Relaxed structures: P63/mmc Ti(0001) on I41/amd Mg2NF(001)

12 cells of Ti(0001) on 5 of Mg2NF(001), with [11-20] along [110]; the film is strained by +0.3% and −3.5% in the plane and +0.9% along its normal. The learned potential PET-MAD placed the film on the substrate, for up to three pairs of terminations. DFT then relaxed up to 6 Å on each side of the interface, with the rest of the substrate held and the rest of the film rigid, and the same atoms of each slab alone.

The interface (F40Mg80N40Ti60), relaxed in r2SCAN+rVV10:
220
Lattice="4.1561 4.1561 0 -12.4684 8.3123 0 0 0 43.2" pbc="T T F"
Mg -2.082 2.078 6.844
Mg 2.074 2.078 6.844
Mg -6.238 6.234 6.844
Mg -2.082 6.234 6.844
Mg -6.238 10.39 6.844
F -0.002 2.078 6.906
F -8.314 6.234 6.906
F -4.158 6.234 6.906
F -0.002 6.234 6.906
F -8.314 10.39 6.906
N -2.082 4.156 7.175
N 2.074 4.156 7.175
N -10.395 8.312 7.175
N -6.238 8.312 7.175
N -2.082 8.312 7.175
Mg -4.159 4.154 7.433
Mg -0.003 4.154 7.433
Mg 4.153 4.154 7.433
Mg -8.315 8.31 7.433
Mg -4.159 8.31 7.433
Mg -2.08 4.155 9.272
Mg 2.076 4.155 9.272
Mg -10.392 8.312 9.272
Mg -6.236 8.312 9.272
Mg -2.08 8.312 9.272
N -4.158 4.156 9.648
N -0.002 4.156 9.648
N 4.155 4.156 9.648
N -8.314 8.312 9.648
N -4.158 8.312 9.648
F -2.079 2.076 9.704
F 2.077 2.076 9.704
F -6.236 6.233 9.704
F -2.079 6.233 9.704
F -6.236 10.389 9.704
Mg -0.002 2.077 10.037
Mg -8.314 6.234 10.037
Mg -4.158 6.234 10.037
Mg -0.002 6.234 10.037
Mg -8.314 10.39 10.037
Mg 0 0 11.779
Mg -4.156 4.156 11.779
Mg 0 4.156 11.779
Mg -8.312 8.312 11.779
Mg -4.156 8.312 11.779
N 0 2.078 12.148
F -6.234 4.156 12.148
F -2.078 4.156 12.148
F 2.078 4.156 12.148
N -8.312 6.234 12.148
N -4.156 6.234 12.148
N 0 6.234 12.148
F -10.39 8.312 12.148
F -6.234 8.312 12.148
N -8.312 10.39 12.148
Mg -2.078 2.078 12.516
Mg 2.078 2.078 12.516
Mg -6.234 6.234 12.516
Mg -2.078 6.234 12.516
Mg -6.234 10.39 12.516
Mg 0 2.078 14.275
Mg -8.312 6.234 14.275
Mg -4.156 6.234 14.275
Mg 0 6.234 14.275
Mg -8.312 10.39 14.275
F 0 0 14.644
N -2.078 2.078 14.644
N 2.078 2.078 14.644
F -4.156 4.156 14.644
F 0 4.156 14.644
N -6.234 6.234 14.644
N -2.078 6.234 14.644
F -8.312 8.312 14.644
F -4.156 8.312 14.644
N -6.234 10.39 14.644
Mg -6.234 4.156 15.013
Mg -2.078 4.156 15.013
Mg 2.078 4.156 15.013
Mg -10.39 8.312 15.013
Mg -6.234 8.312 15.013
Mg -2.078 2.078 16.772
Mg 2.078 2.078 16.772
Mg -6.234 6.234 16.772
Mg -2.078 6.234 16.772
Mg -6.234 10.39 16.772
F 0 2.078 17.141
N -6.234 4.156 17.141
N -2.078 4.156 17.141
N 2.078 4.156 17.141
F -8.312 6.234 17.141
F -4.156 6.234 17.141
F 0 6.234 17.141
N -10.39 8.312 17.141
N -6.234 8.312 17.141
F -8.312 10.39 17.141
Mg 0 0 17.51
Mg -4.156 4.156 17.51
Mg 0 4.156 17.51
Mg -8.312 8.312 17.51
Mg -4.156 8.312 17.51
Mg -6.234 4.156 19.269
Mg -2.078 4.156 19.269
Mg 2.078 4.156 19.269
Mg -10.39 8.312 19.269
Mg -6.234 8.312 19.269
N 0 0 19.637
F -2.078 2.078 19.637
F 2.078 2.078 19.637
N -4.156 4.156 19.637
N 0 4.156 19.637
F -6.234 6.234 19.637
F -2.078 6.234 19.637
N -8.312 8.312 19.637
N -4.156 8.312 19.637
F -6.234 10.39 19.637
Mg 0 2.078 20.006
Mg -8.312 6.234 20.006
Mg -4.156 6.234 20.006
Mg 0 6.234 20.006
Mg -8.312 10.39 20.006
Mg 0.002 0.014 21.825
Mg -4.157 4.147 21.842
Mg -0.012 4.16 21.843
Mg -8.315 8.31 21.81
Mg -4.149 8.31 21.832
N 0.007 2.09 22.122
N -8.315 6.231 22.09
N -4.166 6.232 22.112
N -0.002 6.23 22.15
F -10.383 8.317 22.135
N -8.306 10.397 22.07
F -2.087 4.157 22.201
F -6.24 8.323 22.321
F -2.087 8.304 22.321
F 2.082 4.155 22.401
Mg -6.253 6.228 22.416
Mg -10.389 10.366 22.411
Mg -6.219 10.42 22.379
Mg -2.07 2.119 22.507
Mg -2.083 6.203 22.49
F -12.35 8.328 24.03
F -8.363 8.292 24.001
F -4.215 4.144 24.128
F -0.035 4.135 24.149
F -4.169 8.355 24.084
Mg -8.282 10.41 24.169
Mg -4.197 6.224 24.264
Mg -8.343 6.251 24.324
Mg 0.049 2.032 24.357
Mg -0.015 6.259 24.365
Mg 2.029 4.099 24.638
N -6.254 6.291 24.604
Mg -6.271 8.346 24.608
N -6.275 10.386 24.618
N -2.047 2.01 24.705
N -2.162 6.265 24.734
N -10.282 10.381 24.651
Mg -6.249 4.216 24.757
Mg -10.36 8.306 24.834
Mg -2.02 4.133 25.121
Ti -6.246 6.522 26.619
Ti -1.845 1.645 26.713
Ti -2.632 6.492 26.724
Ti -6.575 10.282 26.654
Ti -9.737 10.419 26.681
Ti -8.517 7.931 27.359
Ti -11.95 8.544 27.432
Ti -4.254 8.829 27.387
Ti 0.393 3.162 27.494
Ti -4.909 4.505 27.52
Ti -0.175 5.85 27.517
Ti -2.225 4.056 27.884
Ti -6.545 5.49 29.407
Ti -9.856 9.07 29.397
Ti 2.189 3.552 29.476
Ti -9.184 6.246 29.498
Ti -1.609 6.852 29.508
Ti -7.756 10.931 29.484
Ti -0.115 1.502 29.648
Ti -4.37 7.352 29.569
Ti -6.901 8.329 29.557
Ti -2.822 2.047 29.674
Ti -0.625 4.232 29.813
Ti -3.688 4.801 29.862
Ti 0.42 2.934 31.928
Ti -2.35 3.627 31.928
Ti -5.121 4.319 31.928
Ti 2.498 5.012 31.928
Ti -0.273 5.705 31.928
Ti -3.043 6.398 31.928
Ti -5.814 7.09 31.928
Ti -8.585 7.783 31.928
Ti -11.355 8.476 31.928
Ti -3.736 9.168 31.928
Ti -6.507 9.861 31.928
Ti -9.277 10.554 31.928
Ti -0.097 1.37 34.303
Ti -2.868 2.063 34.303
Ti 1.981 3.449 34.303
Ti -0.79 4.141 34.303
Ti -3.561 4.834 34.303
Ti -6.331 5.527 34.303
Ti -9.102 6.219 34.303
Ti -1.482 6.912 34.303
Ti -4.253 7.605 34.303
Ti -7.024 8.297 34.303
Ti -9.795 8.99 34.303
Ti -7.717 11.068 34.303
Ti 0.398 2.946 36.497
Ti -2.372 3.638 36.497
Ti -5.143 4.331 36.497
Ti 2.477 5.024 36.497
Ti -0.294 5.716 36.497
Ti -3.065 6.409 36.497
Ti -5.836 7.102 36.497
Ti -8.607 7.794 36.497
Ti -11.377 8.487 36.497
Ti -3.758 9.18 36.497
Ti -6.528 9.872 36.497
Ti -9.299 10.565 36.497

The strained slab of P63/mmc Ti(0001) alone (Ti60), relaxed in r2SCAN+rVV10:
60
Lattice="4.1561 4.1561 0 -12.4684 8.3123 0 0 0 22.4" pbc="T T F"
Ti 0.47 2.88 6.633
Ti -2.3 3.573 6.633
Ti -5.071 4.266 6.633
Ti 2.548 4.958 6.633
Ti -0.222 5.651 6.633
Ti -2.993 6.343 6.633
Ti -5.764 7.036 6.633
Ti -8.535 7.729 6.633
Ti -11.305 8.422 6.633
Ti -3.686 9.114 6.633
Ti -6.457 9.807 6.633
Ti -9.227 10.5 6.633
Ti -0.039 1.312 8.808
Ti -2.809 2.004 8.808
Ti 2.039 3.39 8.808
Ti -0.731 4.082 8.808
Ti -3.502 4.775 8.808
Ti -6.273 5.468 8.808
Ti -9.044 6.16 8.808
Ti -1.424 6.853 8.808
Ti -4.195 7.546 8.808
Ti -6.966 8.239 8.808
Ti -9.736 8.931 8.808
Ti -7.658 11.009 8.808
Ti 0.485 2.866 11.197
Ti -2.286 3.559 11.197
Ti -5.057 4.252 11.197
Ti 2.563 4.944 11.197
Ti -0.208 5.637 11.197
Ti -2.979 6.33 11.197
Ti -5.75 7.023 11.197
Ti -8.52 7.715 11.197
Ti -11.291 8.408 11.197
Ti -3.672 9.101 11.197
Ti -6.442 9.793 11.197
Ti -9.213 10.486 11.197
Ti -0.033 1.303 13.572
Ti -2.804 1.995 13.572
Ti 2.045 3.381 13.572
Ti -0.726 4.074 13.572
Ti -3.496 4.766 13.572
Ti -6.267 5.459 13.572
Ti -9.038 6.152 13.572
Ti -1.418 6.844 13.572
Ti -4.189 7.537 13.572
Ti -6.96 8.23 13.572
Ti -9.73 8.922 13.572
Ti -7.652 11 13.572
Ti 0.463 2.878 15.766
Ti -2.308 3.571 15.766
Ti -5.079 4.263 15.766
Ti 2.541 4.956 15.766
Ti -0.23 5.649 15.766
Ti -3.001 6.341 15.766
Ti -5.771 7.034 15.766
Ti -8.542 7.727 15.766
Ti -11.313 8.419 15.766
Ti -3.693 9.112 15.766
Ti -6.464 9.805 15.766
Ti -9.235 10.497 15.766
